Relaxed point defects in MgZnSn2As4 (I-4)

Each is one defect in a periodic cell, named by the atoms that it adds and removes. Nearby atoms may have rearranged, and its site needn't be the most stable one. Unless it was free, the lattice is the bulk crystal's, which may come from another functional.

Ir in place of one Sn atom (As24IrMg6Sn11Zn6, charge -1), relaxed in r2SCAN+rVV10:
48
Lattice="2.9711 -8.9134 -5.9239 2.9711 8.9134 -5.9239 8.9134 -2.9711 5.9239" pbc="T T T"
Mg 5.939 0.01 -11.834
Zn 6.017 -3.025 -8.888
Zn 5.946 2.976 -8.856
As 4.523 -4.365 -7.46
As 7.386 -1.528 -7.453
As 4.53 1.548 -7.42
Sn 5.969 -6.015 -6.02
Mg 8.947 -3.033 -6.04
Sn 11.866 0.019 -5.915
Sn 6 0.048 -5.828
Mg 3.041 2.95 -5.82
Mg 8.855 2.983 -5.84
Sn 5.932 5.886 -5.812
As 7.501 -4.534 -4.477
As 4.388 -7.352 -4.404
As 13.472 -4.552 -4.41
As 4.369 -1.452 -4.42
As 10.283 -1.447 -4.428
As 7.351 1.637 -4.171
As 4.589 4.287 -4.175
Sn 5.955 -8.892 -2.974
Zn 8.888 -5.939 -2.991
Sn 5.929 -3.012 -3.012
Sn 11.905 -2.971 -2.966
Zn 2.871 -0.137 -2.951
Zn 8.88 0.028 -2.959
Sn 11.854 2.935 -2.923
Ir 5.954 2.945 -2.745
As 4.377 1.415 -1.808
As 7.497 4.51 -1.776
As 10.339 -4.539 -1.553
As 7.467 -1.449 -1.566
As 10.379 -10.409 -1.512
As 7.451 -7.312 -1.487
As 4.403 -4.52 -1.497
As 1.497 -1.49 -1.452
As 10.356 1.349 -1.46
Mg 5.922 0.082 -0.156
Sn 8.891 3.025 -0.075
Mg 11.867 -5.954 -0.016
Sn 8.904 -2.984 -0.021
As 10.463 -7.481 1.545
As 10.45 -1.572 1.546
As 4.571 -1.451 1.467
As 7.329 1.561 1.462
As 7.361 -4.389 1.558
Zn 6 -2.857 2.95
Sn 8.913 0.05 2.923

Ir in place of one Sn atom (As24IrMg6Sn11Zn6, charge +1), relaxed in r2SCAN+rVV10:
48
Lattice="2.9711 -8.9134 -5.9239 2.9711 8.9134 -5.9239 8.9134 -2.9711 5.9239" pbc="T T T"
Zn 5.901 -2.97 -8.862
Sn 8.884 -0.009 -8.857
As 4.488 -4.399 -7.436
As 4.661 1.441 -7.351
As 7.239 -1.471 -7.339
Ir 5.923 -0.024 -5.961
Mg 8.868 2.915 -5.954
Sn 5.92 -5.947 -5.905
Mg 8.897 -2.978 -5.924
Mg 3 -2.933 -5.913
Sn 5.927 5.948 -5.922
As 7.327 1.246 -4.552
As 4.517 -1.253 -4.513
As 4.357 -7.392 -4.381
As 7.49 -4.506 -4.395
As 13.449 -4.527 -4.431
As 10.364 -1.452 -4.416
As 4.355 4.52 -4.393
Zn 8.908 -5.946 -2.969
Sn 5.956 -2.932 -2.983
Zn 8.909 -0.055 -3.02
Zn 2.946 0.036 -2.991
Sn 5.894 2.923 -2.992
Sn 11.877 2.954 -2.982
Zn 8.895 5.92 -2.983
Zn 2.999 -5.943 -2.933
Sn 11.917 -2.999 -2.94
As 1.557 -1.419 -1.57
As 10.316 1.38 -1.581
As 7.45 4.502 -1.571
As 10.338 -10.498 -1.547
As 7.485 -7.365 -1.52
As 4.405 -4.493 -1.535
As 10.337 -4.54 -1.519
As 7.476 -1.392 -1.524
As 4.366 1.396 -1.521
Sn 8.945 -8.919 -0.014
Sn 8.877 -2.998 -0.01
Mg 5.91 -0.007 0.006
Mg 11.887 -0.013 -0.014
Sn 8.891 2.95 -0.007
As 10.504 -7.492 1.545
As 7.314 -4.449 1.511
As 4.502 -1.546 1.548
As 10.443 -1.545 1.492
As 7.33 1.532 1.522
Sn 8.893 -0.005 2.951
Mg 8.922 -2.98 5.895

Ir in place of one Sn atom (As24IrMg6Sn11Zn6, charge -3), relaxed in r2SCAN+rVV10:
48
Lattice="2.9711 -8.9134 -5.9239 2.9711 8.9134 -5.9239 8.9134 -2.9711 5.9239" pbc="T T T"
Zn 5.912 -2.952 -8.923
Sn 8.781 -0.116 -8.857
As 4.503 -4.371 -7.456
As 4.828 1.514 -7.388
As 7.018 -1.468 -7.337
Sn 5.96 -5.935 -5.933
Mg 3.056 -2.856 -5.906
Mg 8.752 -2.819 -5.92
Ir 5.933 0.067 -5.926
Mg 8.839 2.813 -5.86
Mg 3.117 2.852 -5.903
Sn 5.956 5.879 -5.922
As 4.6 -1.352 -4.493
As 4.385 -7.349 -4.421
As 7.498 -4.483 -4.384
As 13.414 -4.491 -4.405
As 10.274 -1.36 -4.411
As 7.366 1.291 -4.408
As 4.39 4.501 -4.352
Zn 2.921 -5.896 -3.058
Zn 8.923 -5.929 -2.963
Zn 3.101 -0.105 -2.993
Sn 6.029 2.977 -2.966
Zn 8.893 5.921 -2.977
Sn 5.868 -2.992 -2.93
Sn 11.959 -2.818 -2.937
Zn 8.868 0.062 -2.95
Sn 11.873 2.939 -2.934
As 7.432 -7.369 -1.592
As 10.393 -4.51 -1.558
As 10.335 -10.472 -1.539
As 4.385 -4.641 -1.49
As 7.515 -1.476 -1.522
As 1.575 -1.429 -1.529
As 10.382 1.342 -1.46
As 4.422 1.438 -1.542
As 7.431 4.625 -1.448
Sn 8.87 -8.88 -0.036
Sn 8.922 -3.033 0.02
Mg 0.006 -0.003 -0.003
Mg 5.956 -0.021 -0.047
Sn 8.914 2.997 -0.009
As 10.459 -7.402 1.448
As 7.313 -4.479 1.533
As 4.536 -1.55 1.499
As 10.516 -1.605 1.547
As 7.361 1.521 1.511
Sn 8.941 -0.019 2.945

Ir in place of one Sn atom (As24IrMg6Sn11Zn6, charge -2, atomic moments summing to 0.6 μB), relaxed in r2SCAN+rVV10:
48
Lattice="2.9711 -8.9134 -5.9239 2.9711 8.9134 -5.9239 8.9134 -2.9711 5.9239" pbc="T T T"
Zn 5.92 -2.976 -8.92
Zn 5.914 2.933 -8.865
Sn 8.817 -0.098 -8.846
As 4.495 -4.377 -7.451
As 7.047 -1.454 -7.374
As 4.755 1.41 -7.31
Sn 5.937 -5.948 -5.925
Mg 3.011 -2.921 -5.883
Mg 8.754 -2.855 -5.943
Sn 11.86 0.009 -5.936
Ir 6.062 0.089 -5.88
Mg 3.08 2.886 -5.906
Mg 8.875 2.894 -5.894
Sn 5.958 5.913 -5.934
Mg 2.976 8.898 -5.918
As 4.548 -1.308 -4.567
As 4.381 -7.374 -4.393
As 7.482 -4.489 -4.393
As 13.413 -4.518 -4.408
As 10.29 -1.417 -4.42
As 7.437 1.372 -4.386
As 4.405 4.502 -4.376
Zn 8.893 -5.94 -2.966
Sn 5.88 -2.925 -2.997
Zn 3.062 -0.072 -3.033
Zn 8.933 0.03 -2.972
Sn 11.891 2.953 -2.952
Zn 8.894 5.93 -2.968
Sn 11.935 -2.896 -2.934
Sn 5.999 2.978 -2.947
As 7.446 -7.378 -1.557
As 4.393 1.425 -1.551
As 10.341 -10.479 -1.529
As 4.413 -4.563 -1.529
As 10.361 -4.544 -1.542
As 1.573 -1.409 -1.544
As 7.5 -1.429 -1.539
As 10.387 1.37 -1.487
As 7.435 4.611 -1.465
Sn 8.912 -3.003 -0.01
Mg 5.937 -0.003 -0.04
Sn 8.904 2.985 -0.014
As 10.48 -7.487 1.526
As 7.337 -4.439 1.528
As 10.483 -1.573 1.524
As 4.533 -1.539 1.511
As 7.343 1.531 1.512
Sn 8.919 -0.009 2.948

Ir in place of one Sn atom (As24IrMg6Sn11Zn6, atomic moments summing to 0.7 μB), relaxed in r2SCAN+rVV10:
48
Lattice="2.9711 -8.9134 -5.9239 2.9711 8.9134 -5.9239 8.9134 -2.9711 5.9239" pbc="T T T"
Zn 5.953 -2.994 -8.877
Zn 5.93 2.982 -8.877
As 4.502 -4.388 -7.467
As 7.373 -1.531 -7.465
As 4.516 1.563 -7.435
Sn 5.965 -5.969 -5.986
Mg 8.919 -3.015 -6.022
Mg 2.972 -8.903 -5.925
Sn 5.97 0.034 -5.869
Sn 11.866 0.017 -5.917
Mg 8.871 2.981 -5.854
Sn 5.945 5.906 -5.867
Mg 3.006 2.954 -5.845
As 4.382 -7.346 -4.417
As 7.512 -4.52 -4.448
As 13.45 -4.531 -4.425
As 4.384 -1.455 -4.416
As 10.288 -1.451 -4.436
As 7.379 1.569 -4.216
As 4.535 4.364 -4.227
Sn 5.939 -8.884 -2.977
Zn 8.885 -5.941 -2.972
Sn 5.944 -3.001 -2.987
Sn 11.887 -2.971 -2.96
Zn 2.954 -0.074 -2.966
Zn 8.925 0.006 -2.947
Ir 5.942 2.958 -2.908
Sn 11.879 2.969 -2.941
As 4.449 1.495 -1.749
As 7.419 4.438 -1.741
As 10.331 -10.456 -1.513
As 7.448 -7.323 -1.491
As 4.403 -4.537 -1.512
As 10.333 -4.536 -1.538
As 1.54 -1.44 -1.484
As 7.483 -1.432 -1.55
As 10.364 1.391 -1.485
Mg 5.94 0.064 -0.115
Mg 11.871 -5.948 -0.017
Sn 8.905 -2.981 -0.002
Sn 8.879 2.994 -0.048
As 10.462 -7.472 1.532
As 10.456 -1.566 1.548
As 4.545 -1.463 1.474
As 7.324 1.552 1.497
As 7.351 -4.39 1.556
Zn 5.935 -2.9 2.935
Sn 8.887 0.006 2.937
